Relaxed crystal structures

Rb2NaBi (P63/mmc), relaxed in r2SCAN+rVV10:
{"group": "P6_3/mmc", "cell": {"a": 5.784, "c": 11.747}, "sites": [["Rb", "4f", "1/3", "2/3", 0.5856], ["Na", "2b", 0, 0, 0.25], ["Bi", "2c", "1/3", "2/3", 0.25]]}

Rb12Na5MoBi6 (P-62m), relaxed in r2SCAN+rVV10:
{"group": "P-62m", "cell": {"a": 9.886, "c": 11.836}, "sites": [["Mo", "1a", 0, 0, 0], ["Na", "2c", "1/3", "2/3", 0], ["Na", "1b", 0, 0, 0.5], ["Na", "2d", "1/3", "2/3", 0.5], ["Bi", "3f", 0.3176, 0, 0], ["Bi", "3g", 0.6652, 0, 0.5], ["Rb", "6i", 0.3298, 0, 0.3355], ["Rb", "6i", 0.6655, 0, 0.1656]]}

Rb11Na6MoBi5Cl (P31m), relaxed in r2SCAN+rVV10:
{"group": "P31m", "cell": {"a": 10.087, "c": 11.831}, "sites": [["Mo", "1a", 0, 0, 0.976], ["Cl", "1a", 0, 0, 0.1874], ["Rb", "1a", 0, 0, 0.6047], ["Bi", "2b", "1/3", "2/3", 0.0067], ["Rb", "2b", "1/3", "2/3", 0.3421], ["Rb", "2b", "1/3", "2/3", 0.6626], ["Na", "3c", 0.3651, 0, 0.0037], ["Na", "3c", 0.3231, 0, 0.49], ["Bi", "3c", 0.6519, 0, 0.505], ["Rb", "3c", 0.6867, 0, 0.1906], ["Rb", "3c", 0.6697, 0, 0.8252]]}

Rb12Na5MoBi5Cl (Amm2), relaxed in r2SCAN+rVV10:
{"group": "Amm2", "cell": {"a": 11.571, "b": 17.668, "c": 10.188}, "sites": [["Cl", "2a", 0, 0, 0.1365], ["Mo", "2a", 0, 0, 0.3871], ["Bi", "4d", 0, 0.1871, 0.8209], ["Na", "4d", 0, 0.3264, 0.0148], ["Na", "2b", 0.5, 0, 0.0006], ["Na", "4e", 0.5, 0.3336, -0.0005], ["Bi", "2b", 0.5, 0, 0.6726], ["Bi", "4e", 0.5, 0.3379, 0.6635], ["Rb", "4c", 0.335, 0, 0.3517], ["Rb", "8f", 0.3346, 0.1763, 0.8225], ["Rb", "4c", 0.1568, 0, 0.7397], ["Rb", "8f", 0.1614, 0.3465, 0.6437]]}
